Relaxed surfaces of Nd3Au3Sb4 (I-43d)

Miller indices refer to the conventional cell with roughly a = 10.1 Å. A slab's termination, or an adsorbate's site, needn't be the most stable one. Unless it was free, the lattice is the bulk crystal's, which may come from another functional.

A (110) slab (12 Au, 12 Nd and 16 Sb atoms), relaxed in RPBE with the first 31 atoms held:
40
Lattice="8.8446 0 0 -2.9482 8.3387 0 0 0 29.9631" pbc="T T F"
Sb 5.272 3.871 6.443
Au -0.978 3.146 6.982
Au 3.904 1.762 7.623
Sb 1.004 1.315 7.684
Nd 2.16 4.372 7.809
Nd 6.654 6.129 8.426
Sb 1.008 7.513 8.604
Nd 6.54 1.706 9.296
Au 3.621 6.877 9.313
Sb -0.043 4.24 10.126
Sb 4.43 4.167 10.121
Nd 2.244 1.696 10.833
Au -0.618 6.92 11.003
Sb 5.477 7.721 11.288
Au -0.681 2.137 11.974
Nd 2.222 6.25 11.984
Sb 5.411 1.441 12.459
Nd 6.65 4.791 12.775
Au 3.713 3.704 12.854
Sb 0.976 3.624 13.742
Sb -0.499 7.793 13.721
Au 2.239 7.873 14.609
Nd 8.124 0.622 14.688
Sb 3.936 5.61 15.004
Nd 3.696 2.081 15.479
Au -2.155 6.307 15.49
Sb 6.951 3.552 16.175
Au 0.856 2.751 16.46
Nd 0.77 5.866 16.631
Sb 1.431 0.071 17.337
Sb 2.956 8.337 17.343
Au 5.083 2.711 18.151
Nd 5.077 5.879 18.177
Sb 2.47 3.341 18.868
Nd 8.122 1.951 19.027
Nd 3.631 0.202 19.653
Sb -0.484 5.502 19.767
Au 2.433 5.932 19.825
Au -2.472 7.316 20.502
Sb 3.783 8.026 21.036

A (110) slab with CO added as an adsorbate (12 Au, 1 C, 12 Nd, 1 O and 16 Sb atoms), relaxed in RPBE with the first 31 atoms held:
42
Lattice="8.8446 0 0 -2.9482 8.3387 0 0 0 29.9631" pbc="T T F"
Sb 5.272 3.871 6.443
Au -0.978 3.146 6.982
Au 3.904 1.762 7.623
Sb 1.004 1.315 7.684
Nd 2.16 4.372 7.809
Nd 6.654 6.129 8.426
Sb 1.008 7.513 8.604
Nd 6.54 1.706 9.296
Au 3.621 6.877 9.313
Sb -0.043 4.24 10.126
Sb 4.43 4.167 10.121
Nd 2.244 1.696 10.833
Au -0.618 6.92 11.003
Sb 5.477 7.721 11.288
Au -0.681 2.137 11.974
Nd 2.222 6.25 11.984
Sb 5.411 1.441 12.459
Nd 6.65 4.791 12.775
Au 3.713 3.704 12.854
Sb 0.976 3.624 13.742
Sb -0.499 7.793 13.721
Au 2.239 7.873 14.609
Nd 8.124 0.622 14.688
Sb 3.936 5.61 15.004
Nd 3.696 2.081 15.479
Au -2.155 6.307 15.49
Sb 6.951 3.552 16.175
Au 0.856 2.751 16.46
Nd 0.77 5.866 16.631
Sb 1.431 0.071 17.337
Sb 2.956 8.337 17.343
Au 5.097 2.716 18.149
Nd 5.07 5.891 18.165
Sb 2.477 3.353 18.833
Nd 8.135 1.966 19.099
Nd 3.645 0.229 19.653
Sb -0.51 5.541 19.737
Au 2.408 5.938 19.794
Au -2.504 7.314 20.519
Sb 3.748 7.992 21.089
C -0.144 2.596 21.613
O 0.099 2.813 22.713

A (110) slab with C added as an adsorbate (12 Au, 1 C, 12 Nd and 16 Sb atoms), relaxed in RPBE with the first 31 atoms held:
41
Lattice="8.8446 0 0 -2.9482 8.3387 0 0 0 29.9631" pbc="T T F"
Sb 5.272 3.871 6.443
Au -0.978 3.146 6.982
Au 3.904 1.762 7.623
Sb 1.004 1.315 7.684
Nd 2.16 4.372 7.809
Nd 6.654 6.129 8.426
Sb 1.008 7.513 8.604
Nd 6.54 1.706 9.296
Au 3.621 6.877 9.313
Sb -0.043 4.24 10.126
Sb 4.43 4.167 10.121
Nd 2.244 1.696 10.833
Au -0.618 6.92 11.003
Sb 5.477 7.721 11.288
Au -0.681 2.137 11.974
Nd 2.222 6.25 11.984
Sb 5.411 1.441 12.459
Nd 6.65 4.791 12.775
Au 3.713 3.704 12.854
Sb 0.976 3.624 13.742
Sb -0.499 7.793 13.721
Au 2.239 7.873 14.609
Nd 8.124 0.622 14.688
Sb 3.936 5.61 15.004
Nd 3.696 2.081 15.479
Au -2.155 6.307 15.49
Sb 6.951 3.552 16.175
Au 0.856 2.751 16.46
Nd 0.77 5.866 16.631
Sb 1.431 0.071 17.337
Sb 2.956 8.337 17.343
Nd 5.079 5.881 18.148
Au 5.182 2.857 18.272
Sb 2.507 3.42 18.721
Nd -0.649 2.137 19.108
C 5.966 1.121 19.435
Nd 3.612 0.35 19.649
Sb -0.512 5.539 19.817
Au 2.338 5.98 19.774
Au -2.479 7.449 20.401
Sb 3.732 8.053 20.992

A (110) slab with C added as an adsorbate (12 Au, 1 C, 12 Nd and 16 Sb atoms), relaxed in RPBE with the first 31 atoms held:
41
Lattice="8.8446 0 0 -2.9482 8.3387 0 0 0 29.9631" pbc="T T F"
Sb 5.272 3.871 6.443
Au -0.978 3.146 6.982
Au 3.904 1.762 7.623
Sb 1.004 1.315 7.684
Nd 2.16 4.372 7.809
Nd 6.654 6.129 8.426
Sb 1.008 7.513 8.604
Nd 6.54 1.706 9.296
Au 3.621 6.877 9.313
Sb -0.043 4.24 10.126
Sb 4.43 4.167 10.121
Nd 2.244 1.696 10.833
Au -0.618 6.92 11.003
Sb 5.477 7.721 11.288
Au -0.681 2.137 11.974
Nd 2.222 6.25 11.984
Sb 5.411 1.441 12.459
Nd 6.65 4.791 12.775
Au 3.713 3.704 12.854
Sb 0.976 3.624 13.742
Sb -0.499 7.793 13.721
Au 2.239 7.873 14.609
Nd 8.124 0.622 14.688
Sb 3.936 5.61 15.004
Nd 3.696 2.081 15.479
Au -2.155 6.307 15.49
Sb 6.951 3.552 16.175
Au 0.856 2.751 16.46
Nd 0.77 5.866 16.631
Sb 1.431 0.071 17.337
Sb 2.956 8.337 17.343
Nd 5.077 5.769 18.148
Au 4.931 2.585 18.438
C 6.745 3.88 18.434
Sb 2.315 3.284 18.832
Nd 8.042 1.86 19.104
Nd 3.608 0.129 19.636
Sb -0.778 5.133 19.816
Au 2.404 5.871 19.751
Au 6.118 6.963 20.663
Sb 3.603 7.92 21.165

A (110) slab with C added as an adsorbate (12 Au, 1 C, 12 Nd and 16 Sb atoms), relaxed in RPBE with the first 31 atoms held:
41
Lattice="8.8446 0 0 -2.9482 8.3387 0 0 0 29.9631" pbc="T T F"
Sb 5.272 3.871 6.443
Au -0.978 3.146 6.982
Au 3.904 1.762 7.623
Sb 1.004 1.315 7.684
Nd 2.16 4.372 7.809
Nd 6.654 6.129 8.426
Sb 1.008 7.513 8.604
Nd 6.54 1.706 9.296
Au 3.621 6.877 9.313
Sb -0.043 4.24 10.126
Sb 4.43 4.167 10.121
Nd 2.244 1.696 10.833
Au -0.618 6.92 11.003
Sb 5.477 7.721 11.288
Au -0.681 2.137 11.974
Nd 2.222 6.25 11.984
Sb 5.411 1.441 12.459
Nd 6.65 4.791 12.775
Au 3.713 3.704 12.854
Sb 0.976 3.624 13.742
Sb -0.499 7.793 13.721
Au 2.239 7.873 14.609
Nd 8.124 0.622 14.688
Sb 3.936 5.61 15.004
Nd 3.696 2.081 15.479
Au -2.155 6.307 15.49
Sb 6.951 3.552 16.175
Au 0.856 2.751 16.46
Nd 0.77 5.866 16.631
Sb 1.431 0.071 17.337
Sb 2.956 8.337 17.343
Au 5.069 2.7 18.12
Nd 5.039 5.872 18.219
Sb 2.432 3.179 18.815
Nd 8.057 1.953 19.166
C 1.488 1.088 19.454
Nd 3.771 0.142 19.745
Sb -0.505 5.49 19.8
Au 2.37 5.727 19.955
Au -2.318 7.519 20.418
Sb 3.889 7.746 21.037

A (110) slab with C added as an adsorbate (12 Au, 1 C, 12 Nd and 16 Sb atoms), relaxed in RPBE with the first 31 atoms held:
41
Lattice="8.8446 0 0 -2.9482 8.3387 0 0 0 29.9631" pbc="T T F"
Sb 5.272 3.871 6.443
Au -0.978 3.146 6.982
Au 3.904 1.762 7.623
Sb 1.004 1.315 7.684
Nd 2.16 4.372 7.809
Nd 6.654 6.129 8.426
Sb 1.008 7.513 8.604
Nd 6.54 1.706 9.296
Au 3.621 6.877 9.313
Sb -0.043 4.24 10.126
Sb 4.43 4.167 10.121
Nd 2.244 1.696 10.833
Au -0.618 6.92 11.003
Sb 5.477 7.721 11.288
Au -0.681 2.137 11.974
Nd 2.222 6.25 11.984
Sb 5.411 1.441 12.459
Nd 6.65 4.791 12.775
Au 3.713 3.704 12.854
Sb 0.976 3.624 13.742
Sb -0.499 7.793 13.721
Au 2.239 7.873 14.609
Nd 8.124 0.622 14.688
Sb 3.936 5.61 15.004
Nd 3.696 2.081 15.479
Au -2.155 6.307 15.49
Sb 6.951 3.552 16.175
Au 0.856 2.751 16.46
Nd 0.77 5.866 16.631
Sb 1.431 0.071 17.337
Sb 2.956 8.337 17.343
Au 5.143 2.731 18.148
Nd 5.079 6.082 18.382
Sb 2.517 3.259 18.801
Nd -0.627 1.798 19.102
Nd 3.576 0.152 19.635
Sb -0.541 5.319 19.772
Au 2.224 5.819 19.754
C 5.038 8.106 20.309
Au -1.954 7.364 20.807
Sb 3.623 7.232 21.552

A (110) slab (12 Au, 12 Nd and 16 Sb atoms), relaxed in r2SCAN+rVV10:
40
Lattice="8.6838 0 0 -2.8946 8.1872 0 0 0 29.7006" pbc="T T F"
Sb 5.171 3.783 7.714
Au -0.962 3.161 8.322
Sb 0.958 1.283 8.876
Au 3.78 1.752 8.944
Nd 2.118 4.334 8.989
Nd 6.533 6.069 9.599
Sb 1.012 7.39 9.845
Nd 6.422 1.647 10.497
Au 3.569 6.733 10.535
Sb 4.352 4.09 11.303
Sb -0.039 4.155 11.297
Nd 2.219 1.641 12.001
Au -0.619 6.77 12.174
Sb 5.387 7.578 12.456
Au -0.662 2.091 13.113
Nd 2.18 6.136 13.135
Sb 5.322 1.412 13.613
Nd 6.536 4.687 13.925
Au 3.647 3.63 13.986
Sb -0.478 7.625 14.847
Sb 0.969 3.532 14.853
Au 2.199 7.723 15.715
Nd 7.983 0.594 15.776
Sb 3.875 5.505 16.087
Nd 3.628 2.042 16.565
Au -2.109 6.185 16.588
Sb 6.834 3.484 17.245
Au 0.828 2.677 17.527
Nd 0.772 5.735 17.7
Sb 1.408 0.061 18.404
Sb 2.905 8.183 18.397
Au 5.016 2.639 19.165
Nd 4.974 5.74 19.204
Sb 2.459 3.296 19.856
Nd 7.98 1.976 20.101
Nd 3.565 0.24 20.712
Sb -0.489 5.376 20.824
Au 2.333 5.846 20.757
Au -2.409 7.254 21.378
Sb 3.723 7.877 21.986

A (211) slab (18 Au, 18 Nd and 24 Sb atoms), relaxed in r2SCAN+rVV10 with the first 20 atoms held:
60
Lattice="8.6838 0 0 0 14.1806 0 0 0 26.9676" pbc="T T F"
Sb 8.187 1.216 11.854
Sb 3.846 5.874 11.854
Nd 5.066 2.659 12.044
Nd 0.724 4.431 12.044
Au 2.171 1.773 12.556
Au 6.513 5.318 12.556
Nd 2.171 8.863 12.556
Nd 6.513 12.408 12.556
Au 7.96 9.749 13.067
Au 3.618 11.522 13.067
Sb 5.293 9.42 13.9
Sb 0.951 11.851 13.9
Sb 3.846 0 13.959
Sb 8.187 7.09 13.959
Au 6.513 0.886 14.091
Au 2.171 6.204 14.091
Sb 2.936 3.545 14.602
Sb 7.278 3.545 14.602
Nd 0.724 0.886 15.114
Nd 5.066 6.204 15.114
Sb 4.925 8.326 7.471
Sb 0.583 12.945 7.471
Au 7.505 8.179 8.184
Au 3.163 13.092 8.184
Nd 2.097 10.071 8.304
Nd 6.439 11.2 8.304
Nd 8.155 1.703 8.689
Nd 3.813 5.388 8.689
Au 5.213 2.609 9.059
Au 0.871 4.481 9.059
Sb 2.502 2.337 9.545
Sb 6.844 4.753 9.545
Sb 0.978 7.181 9.534
Sb 5.32 14.09 9.534
Au 3.682 8.023 10.03
Au 8.024 13.248 10.03
Sb 8.611 10.598 10.528
Sb 4.269 10.673 10.528
Nd 6.516 7.982 11.057
Nd 2.174 13.289 11.057
Sb 2.413 8.325 15.871
Sb 6.755 12.946 15.871
Nd 8.075 9.765 16.141
Nd 3.733 11.505 16.141
Nd 4.97 1.686 16.647
Nd 0.628 5.404 16.647
Au 5.255 8.858 16.584
Au 0.913 12.413 16.584
Au 2.039 2.695 17.266
Au 6.381 4.395 17.266
Sb 8.022 2.273 17.955
Sb 3.68 4.817 17.955
Sb 2.224 0.145 18.244
Sb 6.566 6.945 18.244
Au 0.217 8.279 18.538
Au 4.559 12.992 18.538
Nd 3.468 8.139 18.823
Sb 5.811 10.53 18.848
Sb 1.469 10.741 18.848
Nd 7.81 13.132 18.823

A (100) slab (18 Au, 18 Nd and 24 Sb atoms), relaxed in r2SCAN+rVV10:
60
Lattice="10.0272 0 0 0 10.0272 0 0 0 30.5608" pbc="T T F"
Nd 5.966 4.98 8.197
Au 8.842 0.281 8.339
Sb 6.679 1.844 8.368
Au 4.785 7.766 8.566
Sb 3.26 3.49 8.653
Nd 0.196 2.815 9.209
Sb 1.026 9.098 9.246
Sb 9.083 5.825 9.319
Au 2.537 1.192 10.183
Nd 2.632 6.303 10.246
Nd 7.299 8.545 10.239
Au 7.557 3.646 10.348
Sb 4.179 9.207 11.112
Sb 5.886 5.766 11.242
Au 10.002 7.544 11.369
Nd 5.001 2.469 11.515
Sb 8.423 1.565 11.914
Sb 1.714 3.331 11.939
Nd 1.275 9.99 12.686
Au 3.736 5.012 12.835
Nd 8.791 4.995 12.778
Au 6.299 9.99 12.78
Sb 1.622 6.664 13.568
Sb 8.387 8.316 13.575
Au 0.004 2.454 14.029
Nd 5.021 7.491 14.048
Sb 4.158 0.789 14.402
Sb 5.859 4.117 14.436
Nd 7.52 1.239 15.28
Nd 2.507 3.676 15.28
Au 7.52 6.234 15.28
Au 2.507 8.735 15.28
Sb 9.182 4.117 16.124
Sb 0.855 0.789 16.158
Au 5.01 2.454 16.532
Nd 10.02 7.491 16.513
Sb 3.391 6.664 16.993
Sb 6.654 8.316 16.986
Au 1.277 5.012 17.726
Nd 6.25 4.995 17.783
Au 8.742 9.99 17.781
Nd 3.739 9.99 17.875
Sb 6.618 1.565 18.647
Sb 3.299 3.331 18.622
Nd 0.012 2.469 19.046
Au 5.039 7.544 19.191
Sb 9.155 5.766 19.319
Sb 0.835 9.207 19.449
Au 7.484 3.646 20.213
Nd 2.381 6.303 20.315
Nd 7.742 8.545 20.322
Au 2.477 1.192 20.378
Sb 5.958 5.825 21.242
Sb 3.987 9.098 21.315
Nd 4.817 2.815 21.352
Sb 1.754 3.49 21.907
Au 0.228 7.766 21.995
Au 6.199 0.281 22.222
Sb 8.362 1.844 22.193
Nd 9.075 4.98 22.363

A (310) slab (24 Au, 24 Nd and 32 Sb atoms), relaxed in r2SCAN+rVV10 with the first 30 atoms held:
80
Lattice="10.0272 0 0 -5.0136 15.8544 0 0 0 28.2035" pbc="T T F"
Nd 2.507 1.982 12.516
Nd 5.014 5.945 12.516
Sb 9.167 1.042 12.618
Sb 6.661 8.969 12.618
Sb 0.86 11.596 12.664
Au -3.76 15.062 12.913
Nd 1.253 15.062 12.913
Sb 5.873 2.673 13.162
Sb 1.647 5.3 13.207
Sb 4.154 13.227 13.207
Nd 0 8.324 13.309
Nd -2.507 12.287 13.309
Au 7.52 6.738 14.102
Au 5.014 10.702 14.102
Sb 3.367 8.425 14.249
Nd -1.253 3.964 14.498
Au 3.76 3.964 14.498
Sb -1.647 15.356 14.747
Au 7.52 1.189 14.894
Au 0 13.08 14.894
Nd 2.507 11.494 15.687
Nd 5.014 15.458 15.687
Sb 1.647 2.627 15.789
Sb 5.873 5.254 15.835
Sb -0.86 10.554 15.789
Au 1.253 8.72 16.084
Nd 6.267 8.72 16.084
Sb 5.873 12.186 16.333
Sb -0.86 6.885 16.378
Sb 1.647 14.813 16.378
Sb 8.342 5.225 7.999
Au -2.582 13.79 7.965
Sb 3.261 12.341 8.332
Au -0.287 7.422 8.358
Nd 3.489 0.649 8.51
Au 4.242 9.806 8.534
Au 8.707 0.678 8.67
Sb 0.852 2.098 9.306
Sb 4.038 7.218 9.282
Sb 1.444 15.302 9.335
Nd -0.097 12.427 9.437
Nd 7.171 8.394 9.545
Au 6.174 5.54 9.714
Nd 1.389 5.316 9.753
Sb 4.182 3.61 9.864
Sb 0.853 9.201 9.929
Sb -3.358 11.488 9.873
Nd 5.27 14.369 10.078
Nd 7.493 2.835 10.284
Au 2.523 13.127 10.898
Au 5.047 1.198 11.002
Sb -1.614 14.764 11.167
Nd 3.758 10.36 11.306
Au -1.257 10.303 11.371
Sb -1.622 5.839 11.484
Au 2.501 7.533 11.634
Au 0.035 3.509 11.752
Nd 4.966 1.951 16.432
Nd 2.579 5.928 16.633
Au 0.037 4.378 17.216
Au 2.461 0.357 17.326
Sb 8.423 2.153 17.529
Au 3.762 13.504 17.64
Nd -1.252 13.556 17.738
Sb 3.295 8.933 17.935
Au -2.439 10.6 18.019
Au 5.021 6.873 18.22
Nd 7.534 5.342 18.71
Nd -0.091 8.718 18.857
Au 6.15 2.597 19.006
Nd 1.653 2.62 19.192
Sb 1.501 12.53 19.161
Sb -4.26 14.788 19.163
Sb 4.246 4.469 19.347
Nd 4.952 11.334 19.334
Nd 2.334 15.564 19.356
Sb 4.217 0.605 19.569
Sb 0.653 5.679 19.609
Sb 6.759 8.627 19.714
Au 2.231 10.186 20.082

A (111) slab (24 Au, 24 Nd and 32 Sb atoms), relaxed in r2SCAN+rVV10 with the first 30 atoms held:
80
Lattice="14.1806 0 0 7.0903 12.2808 0 0 0 26.4165" pbc="T T F"
Sb 7.09 4.094 11.42
Au 15.067 2.558 12.102
Nd 15.067 5.629 12.102
Nd 11.522 8.699 12.102
Au 8.863 10.234 12.102
Nd 15.953 10.234 12.102
Au 18.612 11.769 12.102
Sb 9.42 1.345 12.329
Sb 3.545 3.451 12.329
Sb 8.306 7.485 12.329
Sb 0 0 12.867
Nd 6.204 1.535 13.549
Nd 9.749 4.605 13.549
Nd 5.318 6.14 13.549
Au 12.408 6.14 13.549
Au 16.839 7.675 13.549
Au 13.294 10.746 13.549
Sb 12.965 3.392 13.777
Sb 18.942 9.532 13.777
Sb 10.635 11.638 13.777
Sb 14.181 8.187 14.315
Nd 11.522 0.512 14.997
Nd 1.773 2.047 14.997
Au 8.863 2.047 14.997
Au 4.431 3.582 14.997
Au 7.977 6.652 14.997
Nd 7.977 9.722 14.997
Sb 16.51 5.438 15.224
Sb 10.635 7.544 15.224
Sb 15.396 11.579 15.224
Au 2.55 0.778 7.764
Sb 5.047 1.786 7.788
Au 12.232 1.819 7.764
Sb 10.11 3.478 7.788
Sb 6.114 7.017 7.788
Au 6.49 9.683 7.764
Sb 14.181 8.187 7.975
Nd 12.964 5.032 8.086
Nd 17.521 8.711 8.086
Nd 12.057 10.818 8.086
Sb 0 0 8.274
Au 15.768 6.264 9.185
Au 11.722 7.774 9.185
Au 15.052 10.523 9.185
Nd 8.074 1.417 9.329
Sb 15.321 3.491 9.326
Nd 4.281 4.58 9.329
Nd 8.917 6.283 9.329
Sb 9.543 9.548 9.326
Sb 17.678 11.523 9.326
Au 5.315 2.012 10.608
Au 9.781 3.597 10.608
Au 6.175 6.672 10.608
Nd 2.637 0.504 10.692
Nd 12.426 2.032 10.692
Nd 6.208 9.745 10.692
Sb 11.835 5.499 10.905
Sb 17.681 7.5 10.905
Sb 13.026 11.562 10.905
Sb 7.09 4.094 15.88
Nd 13.294 5.56 16.376
Nd 16.899 8.733 16.376
Nd 12.348 10.269 16.376
Au 13.259 2.479 16.597
Au 19.584 10.243 16.597
Au 9.698 11.839 16.597
Sb 4.774 1.387 16.842
Sb 10.593 3.441 16.842
Sb 5.905 7.453 16.842
Sb 0 0 17.307
Nd 8.158 1.288 17.692
Nd 4.127 4.571 17.692
Nd 8.986 6.421 17.692
Au 15.679 6.332 17.98
Au 11.825 7.817 17.98
Au 15.038 10.413 17.98
Sb 15.388 3.513 18.089
Sb 9.529 9.479 18.089
Sb 17.625 11.57 18.089
Sb 14.181 8.187 19.163

A (321) slab (24 Au, 24 Nd and 32 Sb atoms), relaxed in r2SCAN+rVV10 with the first 37 atoms held:
80
Lattice="8.6838 0 0 -2.8946 21.6612 0 0 0 27.2445" pbc="T T F"
Nd 5.066 0.387 11.445
Nd 6.513 5.802 11.445
Sb 0.042 8.51 11.445
Sb 4.384 8.51 11.445
Au -0.724 11.217 11.445
Au 0.724 16.633 11.445
Sb 5.293 12.113 11.484
Nd 0.724 2.127 11.78
Au -0.724 21.081 11.78
Sb 3.846 3.58 11.866
Sb 2.398 14.411 11.866
Sb -1.944 16.799 12.325
Au 6.513 2.901 12.45
Nd 2.171 11.024 12.45
Sb 0.951 19.075 12.823
Nd 2.171 6.382 13.12
Au 3.618 19.921 13.12
Sb -0.496 12.931 13.665
Au -0.724 7.156 13.79
Nd 6.513 9.864 13.79
Sb 2.936 0.774 14.125
Sb 7.278 0.774 14.125
Au 2.171 3.481 14.125
Au 3.618 8.897 14.125
Nd 5.066 14.312 14.125
Nd -2.171 19.727 14.125
Sb -0.496 4.376 14.163
Sb 5.293 6.675 14.546
Au 2.171 13.345 14.46
Nd 0.724 16.053 14.46
Sb 3.846 17.506 14.546
Sb 0.951 9.063 15.005
Nd 5.066 3.288 15.13
Au -2.171 16.826 15.13
Sb 3.846 11.339 15.503
Au 6.513 12.184 15.8
Nd 2.171 20.307 15.8
Sb 5.084 6.804 8.123
Nd 4.97 21.446 8.287
Sb 2.236 19.633 8.434
Au 5.023 0.737 8.538
Au 4.592 18.316 8.457
Nd 3.775 3.63 8.682
Sb 6.143 16.179 8.707
Au 0.799 2.619 8.849
Sb 2.354 0.398 8.946
Sb 0.675 11.38 8.942
Au 7.685 6.955 8.965
Nd 2.2 8.383 9.156
Sb 6.772 2.738 9.375
Nd 6.382 9.703 9.363
Au 3.29 11.421 9.706
Sb 0.988 5.227 9.771
Nd -0.825 18.718 9.812
Au 3.65 6.009 10.476
Nd -0.678 14.114 10.492
Au 5.072 14.847 11.023
Sb 5.36 20.551 11.094
Nd 3.704 17.553 11.219
Sb 2.426 5.191 16.307
Nd 0.617 2.142 16.423
Au -0.847 21.03 16.544
Nd -0.666 6.651 16.709
Nd 0.686 12.012 16.68
Sb 2.844 14.59 16.948
Sb -1.531 14.714 16.904
Au 1.629 17.082 17.046
Au 6.371 1.265 17.114
Au 5.236 5.576 17.093
Nd 3.86 8.402 17.079
Sb -0.732 18.364 17.064
Sb 6.859 9.766 17.35
Sb 5.125 20.663 17.255
Nd 4.857 17.022 17.504
Sb 3.648 1.25 17.74
Au 0.864 8.858 17.884
Sb 6.779 3.693 18.462
Au 0.589 4.758 18.59
Nd 3.599 4.047 19.03
Sb 2.066 6.981 19.469

A (411) slab (30 Au, 30 Nd and 40 Sb atoms), relaxed in r2SCAN+rVV10 with the first 35 atoms held:
100
Lattice="14.1806 0 0 -7.0903 15.0408 0 0 0 27.3372" pbc="T T F"
Nd -1.773 5.431 11.525
Au 5.318 5.431 11.525
Nd 4.431 2.507 11.82
Au 6.204 10.027 11.82
Sb 0 8.38 12.15
Au 9.749 4.178 12.411
Nd 0.886 11.698 12.411
Sb 9.42 6.971 12.487
Sb 3.545 9.43 12.521
Sb -1.216 14.492 12.487
Au 1.773 1.253 12.707
Nd 8.863 1.253 12.707
Au 0.886 5.849 13.002
Nd -4.431 13.37 13.002
Sb 7.09 4.202 13.332
Au 11.522 0 13.593
Nd 6.204 7.52 13.593
Sb 11.851 2.793 13.669
Sb 3.545 5.252 13.703
Sb 8.306 10.314 13.669
Au -1.773 12.116 13.888
Nd 5.318 12.116 13.888
Au 6.204 1.671 14.184
Nd -2.659 9.192 14.184
Sb 0 0.024 14.513
Nd 0.886 3.342 14.775
Au 2.659 10.863 14.775
Sb 3.545 1.074 14.884
Sb -1.216 6.136 14.85
Sb 2.329 13.656 14.85
Nd 1.773 7.938 15.07
Au 8.863 7.938 15.07
Nd 9.749 5.014 15.365
Au 7.977 12.534 15.365
Sb 0 10.887 15.695
Sb 12.91 1.258 7.559
Sb -3.235 11.118 8.246
Nd 1.807 3.23 8.351
Sb 10.649 7.454 8.422
Nd 3.041 15.012 8.55
Sb 0.187 5.947 8.585
Au 8.013 7.523 8.776
Sb 1.3 11.959 8.769
Sb 4.749 4.492 8.888
Au 10.723 4.909 8.862
Nd -0.82 9.113 8.909
Au 6.111 13.996 8.883
Au 4.565 1.687 9.054
Sb 7.273 1.49 9.234
Au -0.974 3.424 9.362
Nd -1.676 13.73 9.36
Nd 4.385 11.154 9.678
Sb 2.337 0.358 10.003
Nd 7.858 4.642 9.996
Sb 5.691 7.909 10.014
Au -4.545 12.701 10.01
Sb 10.646 2.628 10.213
Au 1.8 9.723 10.362
Nd 8.925 9.683 10.52
Nd 2.637 6.6 10.59
Au 0.95 14.217 10.691
Sb 7.084 12.543 10.957
Au -2.656 8.233 11.135
Nd 13.285 0.9 11.209
Sb -2.35 11.09 11.166
Sb 1.143 3.619 11.367
Sb 3.569 13.663 11.37
Au 4.42 6.628 15.887
Sb 8.297 1.952 15.98
Sb 4.696 9.431 15.965
Nd -0.992 14.233 15.965
Sb -3.515 11.903 16.071
Nd 5.426 3.755 16.248
Au 12.414 3.702 16.29
Nd 11.456 0.88 16.496
Au -0.937 8.434 16.585
Sb 6.95 6.8 17.027
Au 2.667 2.566 17.103
Nd 7.686 10.047 17.12
Sb 2.398 5.312 17.331
Au 1.773 14.444 17.335
Sb -3.553 7.775 17.376
Sb 5.936 12.792 17.387
Nd -4.875 14.569 17.436
Nd 2.821 11.531 17.764
Au 8.349 4.697 17.982
Nd -0.748 5.818 18.148
Sb 0.15 2.693 18.213
Au 13.612 0.148 18.402
Nd -1.298 11 18.482
Sb 10.722 3.495 18.601
Nd 4.017 7.764 18.63
Sb 1.062 8.78 18.593
Sb 4.756 1.677 18.675
Au -4.07 9.987 18.852
Au -1.948 14.042 18.906
Nd 7.795 1.669 19.039
Au 5.25 10.387 19.224
Sb 0.697 13.49 19.564
Sb -4.067 12.488 19.809
